Relaxed structures: amorphous Sr0.9Zr0.1O1.1 on 4H-SiC

The learned potential PET-MAD made the insulator by melting and quenching. DFT then relaxed each cell, the stacks only partly.

A periodic stack with two interfaces, and hydrogen caps where the channel is cut (C120H24O60Si120Sr40Zr4), relaxed in r2SCAN:
368
Lattice="9.2284 5.328 0 -9.2284 5.328 0 0 0 48.9199" pbc="T T T"
Si -3.088 5.304 0
Si -1.552 7.989 0.467
C 0.007 1.745 0.602
C -7.667 4.447 0.595
C -4.597 4.417 0.626
C -1.539 4.432 0.599
C 4.603 4.431 0.604
C 1.53 4.452 0.558
C -6.143 7.096 0.616
C 0.01 7.098 0.612
C 3.095 7.117 0.589
C 6.183 7.073 0.603
C -3.091 7.089 0.656
C -1.53 9.768 0.674
Si 0.004 1.768 2.486
Si 3.073 1.777 2.495
Si -7.677 4.447 2.489
Si -4.612 4.427 2.496
Si -1.538 4.429 2.49
Si 1.535 4.439 2.47
Si 4.602 4.442 2.492
Si 3.087 7.111 2.477
Si 6.153 7.1 2.484
Si 7.693 4.454 2.569
Si -3.09 7.096 2.567
Si 0.012 7.096 2.552
C -1.538 0.888 3.142
C 1.538 0.888 3.142
C -6.152 3.552 3.142
C -3.076 3.552 3.142
C 0 3.552 3.142
C 3.076 3.552 3.142
C 6.152 3.552 3.142
C -4.614 6.216 3.142
C -1.538 6.216 3.142
C 1.538 6.216 3.142
C 4.614 6.216 3.142
C 0 8.88 3.142
Si -1.538 0.888 5.036
Si 1.538 0.888 5.036
Si -6.152 3.552 5.036
Si -3.076 3.552 5.036
Si 0 3.552 5.036
Si 3.076 3.552 5.036
Si 6.152 3.552 5.036
Si -4.614 6.216 5.036
Si -1.538 6.216 5.036
Si 1.538 6.216 5.036
Si 4.614 6.216 5.036
Si 0 8.88 5.036
C -3.076 1.776 5.666
C 0 1.776 5.666
C 3.076 1.776 5.666
C -7.69 4.44 5.666
C -4.614 4.44 5.666
C -1.538 4.44 5.666
C 1.538 4.44 5.666
C 4.614 4.44 5.666
C 7.69 4.44 5.666
C -3.076 7.104 5.666
C 0 7.104 5.666
C 3.076 7.104 5.666
Si -3.076 1.776 7.554
Si 0 1.776 7.554
Si 3.076 1.776 7.554
Si -7.69 4.44 7.554
Si -4.614 4.44 7.554
Si -1.538 4.44 7.554
Si 1.538 4.44 7.554
Si 4.614 4.44 7.554
Si 7.69 4.44 7.554
Si -3.076 7.104 7.554
Si 0 7.104 7.554
Si 3.076 7.104 7.554
C 0 0 8.178
C -4.614 2.664 8.178
C -1.538 2.664 8.178
C 1.538 2.664 8.178
C 4.614 2.664 8.178
C -6.152 5.328 8.178
C -3.076 5.328 8.178
C 0 5.328 8.178
C 3.076 5.328 8.178
C 6.152 5.328 8.178
C -1.538 7.992 8.178
C 1.538 7.992 8.178
Si 0 0 10.071
Si -4.614 2.664 10.071
Si -1.538 2.664 10.071
Si 1.538 2.664 10.071
Si 4.614 2.664 10.071
Si -6.152 5.328 10.071
Si -3.076 5.328 10.071
Si 0 5.328 10.071
Si 3.076 5.328 10.071
Si 6.152 5.328 10.071
Si -1.538 7.992 10.071
Si 1.538 7.992 10.071
C -3.076 1.776 10.702
C 0 1.776 10.702
C 3.076 1.776 10.702
C -7.69 4.44 10.702
C -4.614 4.44 10.702
C -1.538 4.44 10.702
C 1.538 4.44 10.702
C 4.614 4.44 10.702
C 7.69 4.44 10.702
C -3.076 7.104 10.702
C 0 7.104 10.702
C 3.076 7.104 10.702
H -3.076 1.776 11.772
H 0 1.776 11.772
H 3.076 1.776 11.772
H -7.69 4.44 11.772
H -4.614 4.44 11.772
H -1.538 4.44 11.772
H 1.538 4.44 11.772
H 4.614 4.44 11.772
H 7.69 4.44 11.772
H -3.076 7.104 11.772
H 0 7.104 11.772
H 3.076 7.104 11.772
H -3.076 1.776 15.632
H 0 1.776 15.632
H 3.076 1.776 15.632
H -7.69 4.44 15.632
H -4.614 4.44 15.632
H -1.538 4.44 15.632
H 1.538 4.44 15.632
H 4.614 4.44 15.632
H 7.69 4.44 15.632
H -3.076 7.104 15.632
H 0 7.104 15.632
H 3.076 7.104 15.632
C -3.076 1.776 16.702
C 0 1.776 16.702
C 3.076 1.776 16.702
C -7.69 4.44 16.702
C -4.614 4.44 16.702
C -1.538 4.44 16.702
C 1.538 4.44 16.702
C 4.614 4.44 16.702
C 7.69 4.44 16.702
C -3.076 7.104 16.702
C 0 7.104 16.702
C 3.076 7.104 16.702
Si 0 0 17.333
Si -4.614 2.664 17.333
Si -1.538 2.664 17.333
Si 1.538 2.664 17.333
Si 4.614 2.664 17.333
Si -6.152 5.328 17.333
Si -3.076 5.328 17.333
Si 0 5.328 17.333
Si 3.076 5.328 17.333
Si 6.152 5.328 17.333
Si -1.538 7.992 17.333
Si 1.538 7.992 17.333
C 0 0 19.227
C -4.614 2.664 19.227
C -1.538 2.664 19.227
C 1.538 2.664 19.227
C 4.614 2.664 19.227
C -6.152 5.328 19.227
C -3.076 5.328 19.227
C 0 5.328 19.227
C 3.076 5.328 19.227
C 6.152 5.328 19.227
C -1.538 7.992 19.227
C 1.538 7.992 19.227
Si -3.076 1.776 19.85
Si 0 1.776 19.85
Si 3.076 1.776 19.85
Si -7.69 4.44 19.85
Si -4.614 4.44 19.85
Si -1.538 4.44 19.85
Si 1.538 4.44 19.85
Si 4.614 4.44 19.85
Si 7.69 4.44 19.85
Si -3.076 7.104 19.85
Si 0 7.104 19.85
Si 3.076 7.104 19.85
C -3.076 1.776 21.738
C 0 1.776 21.738
C 3.076 1.776 21.738
C -7.69 4.44 21.738
C -4.614 4.44 21.738
C -1.538 4.44 21.738
C 1.538 4.44 21.738
C 4.614 4.44 21.738
C 7.69 4.44 21.738
C -3.076 7.104 21.738
C 0 7.104 21.738
C 3.076 7.104 21.738
Si -1.538 0.888 22.369
Si 1.538 0.888 22.369
Si -6.152 3.552 22.369
Si -3.076 3.552 22.369
Si 0 3.552 22.369
Si 3.076 3.552 22.369
Si 6.152 3.552 22.369
Si -4.614 6.216 22.369
Si -1.538 6.216 22.369
Si 1.538 6.216 22.369
Si 4.614 6.216 22.369
Si 0 8.88 22.369
C -1.538 0.888 24.262
C 1.538 0.888 24.262
C -6.152 3.552 24.262
C -3.076 3.552 24.262
C 0 3.552 24.262
C 3.076 3.552 24.262
C 6.152 3.552 24.262
C -4.614 6.216 24.262
C -1.538 6.216 24.262
C 1.538 6.216 24.262
C 4.614 6.216 24.262
C 0 8.88 24.262
Si 4.616 4.436 24.842
Si -3.072 1.794 24.926
Si 3.074 1.775 24.936
Si -7.687 4.44 24.933
Si -4.614 4.44 24.938
Si -1.545 4.429 24.93
Si 1.526 4.429 24.865
Si 7.686 4.454 24.852
Si -3.089 7.09 24.857
Si 0.007 7.102 24.856
Si 3.081 7.121 24.866
Si 0.012 1.77 24.961
C 4.609 4.444 26.731
C -3.074 1.816 26.806
C 3.088 1.798 26.829
C -1.545 4.428 26.815
C -4.636 4.457 26.825
C 1.516 4.451 26.783
C 7.643 4.451 26.759
C -3.094 7.092 26.765
C 0.006 7.105 26.767
C 3.074 7.125 26.78
C 1.532 9.75 26.823
C 0.023 1.762 26.886
Si 3.073 5.338 26.987
Si -1.549 7.983 26.968
Si -0.04 5.331 27.447
Si 6.096 5.391 27.406
Si -4.614 2.693 27.501
Si -1.521 2.661 27.549
Si 1.583 2.693 27.543
Si 4.621 2.692 27.459
Si -6.179 5.35 27.507
Si -3.083 5.309 27.479
Si 1.531 7.984 27.498
Si -0.02 10.594 27.477
O 4.844 2.831 29.038
O 0.036 5.402 29.033
O 5.988 5.365 28.991
O 1.679 2.909 29.145
O -6.276 5.418 29.124
O -3.078 5.424 29.078
O 1.561 7.776 29.089
O 4.483 7.997 29.099
O -0.224 10.335 29.056
O -1.485 2.648 29.173
Sr -2.197 8.916 30.04
Sr 2.034 5.64 30.277
Sr 0.361 1.413 30.437
Sr -4.607 6.431 30.586
Sr 5.977 6.964 30.685
Sr 2.86 8.965 30.701
Sr -1.44 4.854 30.764
O -2.49 6.98 31.714
O 3.863 6.794 32.022
O 6.804 4.818 32.076
O 0.575 6.088 32.116
O -1.524 2.846 32.435
O -8.296 4.831 32.391
O -4.818 4.826 32.637
Sr -0.655 8.189 32.666
Sr 4.566 4.731 33.375
Sr -1.048 0.798 33.572
Sr 2.195 7.36 33.624
Sr -3.377 6.426 33.834
Sr -3.594 3.098 33.88
Sr -6.723 5.657 34.015
Sr 0.079 4.814 34.135
O 3.96 2.41 34.27
O 2.467 5.283 34.678
O 6.049 6.019 35.008
O -0.188 7.416 34.961
O -2.259 4.633 35.272
O 0.473 1.292 35.523
O 2.708 8.976 35.563
Sr 2.692 3.202 36.219
Sr 0.351 9.545 36.461
Sr 2.128 6.549 36.717
Sr -0.951 2.813 36.92
Zr 5.823 5.37 36.891
Sr -1.362 6.358 36.895
O 0.501 4.686 37.091
Sr -5.46 4.752 37.505
O 3.959 5.067 37.474
O -2.137 9.293 37.553
O 6.458 6.833 37.991
O -5.598 7.114 38.028
O -7.739 4.833 38.463
O 0.639 7.355 38.59
O -2.533 5.41 38.895
O 3.59 8.306 39.215
Sr -3.746 7.485 39.399
Sr 7.834 5.461 39.614
Sr 1.873 1.713 39.68
O -0.585 2.463 39.708
Sr -0.042 5.167 39.713
Sr -3.092 3.239 39.79
Sr 3.498 5.677 39.834
Zr 1.652 8.58 39.815
O 5.576 5.108 40.862
O 1.928 3.964 41.031
O 0.792 9.983 41.105
O 2.149 7.154 41.346
O -4.994 6.736 41.43
O -0.652 6.521 41.779
O -2.659 3.277 42.219
Sr -0.233 2.88 42.346
Sr 3.819 3.541 42.572
Sr -2.827 5.708 42.612
Sr -6.588 5.468 42.822
Sr 5.173 6.658 42.755
Sr -0.815 9.488 42.938
Zr 1.033 6.37 42.956
O 0.256 0.89 43.779
O 0.06 4.761 43.919
O 2.953 5.764 43.925
O 6.328 5.054 44.041
O 0.672 7.922 44.175
O -5.153 4.734 44.59
O 3.461 2.231 44.701
O -2.763 6.617 44.882
Sr -1.798 4.42 45.731
Sr 4.717 4.357 45.741
Sr 3.117 7.924 45.706
Sr 1.577 4.421 45.792
Sr 7.549 6.235 45.788
Zr -4.524 6.269 45.83
Sr -7.696 6.112 45.863
Sr -0.69 7.741 46.244
O -4.414 2.633 47.224
O -1.44 2.694 47.249
O -5.97 5.341 47.249
O 3.137 5.426 47.22
O -0.144 5.481 47.203
O 1.528 2.612 47.266
O 6.269 5.081 47.31
O -3.147 5.469 47.304
O -4.524 7.862 47.276
O 1.419 8 47.275
O -0.12 10.447 47.251
Si -4.552 2.644 48.822
Si -0.03 5.319 48.843
Si 3.086 5.359 48.843
Si -1.516 2.644 48.867
Si 1.538 2.646 48.88
Si 4.602 2.659 48.9
Si -6.1 5.319 48.885
Si 6.148 5.292 48.905
Si 1.569 8.011 48.881
Si 0.009 10.617 48.875

A periodic stack with two interfaces, and hydrogen caps where the channel is cut (C120H24O60Si120Sr40Zr4), relaxed in r2SCAN:
368
Lattice="9.2284 5.328 0 -9.2284 5.328 0 0 0 51.7485" pbc="T T T"
Si 3.048 5.199 -0.001
Si 4.598 2.656 0.507
C 3.1 7.045 0.547
C -4.631 4.414 0.557
C 1.492 4.401 0.637
C 7.683 4.441 0.618
C -1.568 4.471 0.614
C -6.178 7.083 0.614
C 0.002 7.117 0.59
C 6.185 7.081 0.553
C 1.535 9.754 0.588
C 0.002 1.755 0.653
C 4.611 4.432 0.713
C -3.074 7.106 0.675
Si -3.064 1.772 2.468
Si -0.004 1.774 2.51
Si -4.619 4.423 2.47
Si -1.546 4.442 2.494
Si 1.521 4.434 2.509
Si 7.696 4.446 2.497
Si 0.006 7.111 2.485
Si 3.079 7.094 2.465
Si 1.539 9.758 2.483
Si 3.059 1.765 2.56
Si 4.619 4.453 2.586
Si -3.064 7.1 2.572
C -1.538 0.888 3.142
C 1.538 0.888 3.142
C -6.152 3.552 3.142
C -3.076 3.552 3.142
C 0 3.552 3.142
C 3.076 3.552 3.142
C 6.152 3.552 3.142
C -4.614 6.216 3.142
C -1.538 6.216 3.142
C 1.538 6.216 3.142
C 4.614 6.216 3.142
C 0 8.88 3.142
Si -1.538 0.888 5.036
Si 1.538 0.888 5.036
Si -6.152 3.552 5.036
Si -3.076 3.552 5.036
Si 0 3.552 5.036
Si 3.076 3.552 5.036
Si 6.152 3.552 5.036
Si -4.614 6.216 5.036
Si -1.538 6.216 5.036
Si 1.538 6.216 5.036
Si 4.614 6.216 5.036
Si 0 8.88 5.036
C -3.076 1.776 5.666
C 0 1.776 5.666
C 3.076 1.776 5.666
C -7.69 4.44 5.666
C -4.614 4.44 5.666
C -1.538 4.44 5.666
C 1.538 4.44 5.666
C 4.614 4.44 5.666
C 7.69 4.44 5.666
C -3.076 7.104 5.666
C 0 7.104 5.666
C 3.076 7.104 5.666
Si -3.076 1.776 7.554
Si 0 1.776 7.554
Si 3.076 1.776 7.554
Si -7.69 4.44 7.554
Si -4.614 4.44 7.554
Si -1.538 4.44 7.554
Si 1.538 4.44 7.554
Si 4.614 4.44 7.554
Si 7.69 4.44 7.554
Si -3.076 7.104 7.554
Si 0 7.104 7.554
Si 3.076 7.104 7.554
C 0 0 8.178
C -4.614 2.664 8.178
C -1.538 2.664 8.178
C 1.538 2.664 8.178
C 4.614 2.664 8.178
C -6.152 5.328 8.178
C -3.076 5.328 8.178
C 0 5.328 8.178
C 3.076 5.328 8.178
C 6.152 5.328 8.178
C -1.538 7.992 8.178
C 1.538 7.992 8.178
Si 0 0 10.071
Si -4.614 2.664 10.071
Si -1.538 2.664 10.071
Si 1.538 2.664 10.071
Si 4.614 2.664 10.071
Si -6.152 5.328 10.071
Si -3.076 5.328 10.071
Si 0 5.328 10.071
Si 3.076 5.328 10.071
Si 6.152 5.328 10.071
Si -1.538 7.992 10.071
Si 1.538 7.992 10.071
C -3.076 1.776 10.702
C 0 1.776 10.702
C 3.076 1.776 10.702
C -7.69 4.44 10.702
C -4.614 4.44 10.702
C -1.538 4.44 10.702
C 1.538 4.44 10.702
C 4.614 4.44 10.702
C 7.69 4.44 10.702
C -3.076 7.104 10.702
C 0 7.104 10.702
C 3.076 7.104 10.702
H -3.076 1.776 11.772
H 0 1.776 11.772
H 3.076 1.776 11.772
H -7.69 4.44 11.772
H -4.614 4.44 11.772
H -1.538 4.44 11.772
H 1.538 4.44 11.772
H 4.614 4.44 11.772
H 7.69 4.44 11.772
H -3.076 7.104 11.772
H 0 7.104 11.772
H 3.076 7.104 11.772
H -3.076 1.776 15.632
H 0 1.776 15.632
H 3.076 1.776 15.632
H -7.69 4.44 15.632
H -4.614 4.44 15.632
H -1.538 4.44 15.632
H 1.538 4.44 15.632
H 4.614 4.44 15.632
H 7.69 4.44 15.632
H -3.076 7.104 15.632
H 0 7.104 15.632
H 3.076 7.104 15.632
C -3.076 1.776 16.702
C 0 1.776 16.702
C 3.076 1.776 16.702
C -7.69 4.44 16.702
C -4.614 4.44 16.702
C -1.538 4.44 16.702
C 1.538 4.44 16.702
C 4.614 4.44 16.702
C 7.69 4.44 16.702
C -3.076 7.104 16.702
C 0 7.104 16.702
C 3.076 7.104 16.702
Si 0 0 17.333
Si -4.614 2.664 17.333
Si -1.538 2.664 17.333
Si 1.538 2.664 17.333
Si 4.614 2.664 17.333
Si -6.152 5.328 17.333
Si -3.076 5.328 17.333
Si 0 5.328 17.333
Si 3.076 5.328 17.333
Si 6.152 5.328 17.333
Si -1.538 7.992 17.333
Si 1.538 7.992 17.333
C 0 0 19.227
C -4.614 2.664 19.227
C -1.538 2.664 19.227
C 1.538 2.664 19.227
C 4.614 2.664 19.227
C -6.152 5.328 19.227
C -3.076 5.328 19.227
C 0 5.328 19.227
C 3.076 5.328 19.227
C 6.152 5.328 19.227
C -1.538 7.992 19.227
C 1.538 7.992 19.227
Si -3.076 1.776 19.85
Si 0 1.776 19.85
Si 3.076 1.776 19.85
Si -7.69 4.44 19.85
Si -4.614 4.44 19.85
Si -1.538 4.44 19.85
Si 1.538 4.44 19.85
Si 4.614 4.44 19.85
Si 7.69 4.44 19.85
Si -3.076 7.104 19.85
Si 0 7.104 19.85
Si 3.076 7.104 19.85
C -3.076 1.776 21.738
C 0 1.776 21.738
C 3.076 1.776 21.738
C -7.69 4.44 21.738
C -4.614 4.44 21.738
C -1.538 4.44 21.738
C 1.538 4.44 21.738
C 4.614 4.44 21.738
C 7.69 4.44 21.738
C -3.076 7.104 21.738
C 0 7.104 21.738
C 3.076 7.104 21.738
Si -1.538 0.888 22.369
Si 1.538 0.888 22.369
Si -6.152 3.552 22.369
Si -3.076 3.552 22.369
Si 0 3.552 22.369
Si 3.076 3.552 22.369
Si 6.152 3.552 22.369
Si -4.614 6.216 22.369
Si -1.538 6.216 22.369
Si 1.538 6.216 22.369
Si 4.614 6.216 22.369
Si 0 8.88 22.369
C -1.538 0.888 24.262
C 1.538 0.888 24.262
C -6.152 3.552 24.262
C -3.076 3.552 24.262
C 0 3.552 24.262
C 3.076 3.552 24.262
C 6.152 3.552 24.262
C -4.614 6.216 24.262
C -1.538 6.216 24.262
C 1.538 6.216 24.262
C 4.614 6.216 24.262
C 0 8.88 24.262
Si -3.069 1.775 24.874
Si -0.003 1.773 24.859
Si -4.618 4.449 24.872
Si 1.537 4.45 24.858
Si 4.63 4.437 24.913
Si -1.535 4.453 24.925
Si -6.144 7.096 24.86
Si -3.072 7.104 24.937
Si -0.005 7.106 24.937
Si 3.07 7.099 24.854
Si -1.538 9.762 24.946
Si 1.533 9.766 24.911
C 3.067 7.094 26.746
C -3.055 1.791 26.812
C 0.004 1.778 26.772
C -7.682 4.45 26.773
C 4.64 4.45 26.782
C -4.626 4.458 26.8
C -1.526 4.455 26.805
C 1.546 4.46 26.766
C -6.134 7.094 26.769
C -3.093 7.09 26.827
C 0.016 7.104 26.823
C 7.694 4.458 26.85
Si 1.559 2.674 26.986
Si 4.599 7.994 27.016
Si 3.113 5.318 27.413
Si -1.502 2.704 27.459
Si 4.611 2.693 27.469
Si -9.189 5.323 27.475
Si -6.185 5.327 27.486
Si -3.063 5.31 27.497
Si 0.007 5.333 27.509
Si 6.145 5.339 27.519
Si -1.543 7.978 27.481
Si 1.549 8.022 27.457
O 3.064 5.356 28.99
O 1.732 8.08 29.036
O 0.167 0.131 29.073
O -1.414 2.622 29.053
O 4.427 2.734 29.06
O -3.138 5.139 29.109
O 0.096 5.227 29.113
O -6.14 5.419 29.089
O 6.083 5.493 29.136
O -1.593 7.928 29.079
Sr 0.61 2.412 30.317
Sr -3.353 2.757 30.381
Sr -4.578 6.347 30.637
Sr -1.443 9.757 30.563
Sr 4.418 4.513 30.699
Sr -1.437 6.188 30.715
Sr 1.778 6.37 30.674
Sr -7.51 4.369 30.83
O 4.108 6.868 31.788
O 0.111 7.925 31.826
O 1.735 4.173 31.88
O 0.047 0.657 31.968
O -2.369 4.194 32.077
O -3.242 8.28 32.054
O -5.812 5.443 32.536
Sr -0.157 3.954 33.344
Sr -4.421 3.651 33.504
Sr 3.088 5.616 33.749
Sr -1.113 8.813 33.718
Sr -7.826 5.943 33.919
Sr -4.291 7.348 34.013
O 0.712 2.555 35.033
O 0.833 5.549 35.011
O 3.978 7.337 35.277
O 3.535 3.789 35.387
O -3.866 5.203 35.371
O -2.448 7.919 35.547
O 0.233 9.789 35.569
Sr 1.665 7.766 36.159
Zr 1.57 3.971 36.349
Sr -1.554 5.771 36.262
Sr -4.049 3.42 36.989
Sr 4.662 5.411 37.02
Sr -0.13 1.483 37.056
Sr -4.791 7.052 37.104
O -0.367 3.916 37.25
Sr -1.548 9.057 37.442
O 2.156 2.468 37.657
O 2.313 5.448 37.673
O 6.818 6.337 37.719
O 3.027 8.46 38.11
O 0.117 7.242 38.242
O 5.398 3.407 38.526
O -3.528 5.345 38.562
Zr 2.039 6.992 39.199
Sr -0.695 4.803 39.48
Sr 3.002 3.831 39.603
O 3.957 6.21 39.893
Sr 6.324 6.858 40.018
Sr -5.491 4.518 40.077
Sr -3.491 7.078 40.276
O 1.33 5.547 40.616
O 1.918 8.351 40.796
O -5.892 6.939 40.858
O -0.769 2.482 40.967
O -1.719 6.096 41.436
O -4.001 3.191 41.572
Sr 1.215 1.466 41.958
Sr 0.259 7.141 42.075
Sr 3.481 7.12 42.176
Sr -1.946 3.992 42.478
O 1.846 7.425 43.993
O 1.325 0.914 44.344
O -0.771 4.293 44.574
Sr 1.054 5.701 45.351
Sr 0.911 9.293 45.504
Sr -0.219 2.192 45.733
Sr -6.037 6.68 45.908
O -0.428 7.347 46.213
Sr -1.994 5.58 46.26
O -4.024 6.562 47.181
O -0.239 0.232 47.347
O -6.732 4.81 47.303
O 1.579 2.328 47.484
O -1.121 3.594 47.543
O 1.349 5.343 47.707
Sr -4.586 4.542 48.61
Zr -7.877 5.913 48.598
Sr -0.12 7.403 48.629
Zr 0.458 3.856 48.75
Sr -1.985 1.154 48.804
Sr 3.153 6.531 48.851
Sr -3.915 7.923 49.226
O -4.467 2.579 49.997
O -6.265 5.467 50.046
O 1.665 7.963 50.045
O -0.032 0.044 50.083
O 1.468 2.495 50.076
O -1.236 2.844 50.132
O 5.938 5.069 50.094
O 0.034 5.353 50.107
O -3.247 5.653 50.116
O -1.733 8.023 50.13
O 3.11 4.787 50.189
Si 4.658 7.947 51.635
Si 1.493 2.636 51.718
Si -1.483 2.702 51.724
Si -6.174 5.305 51.68
Si -0.021 5.339 51.74
Si 6.13 5.272 51.693
Si 9.215 5.322 51.724
Si -3.109 5.352 51.693
Si -1.545 8.017 51.728
Si 1.57 7.974 51.669
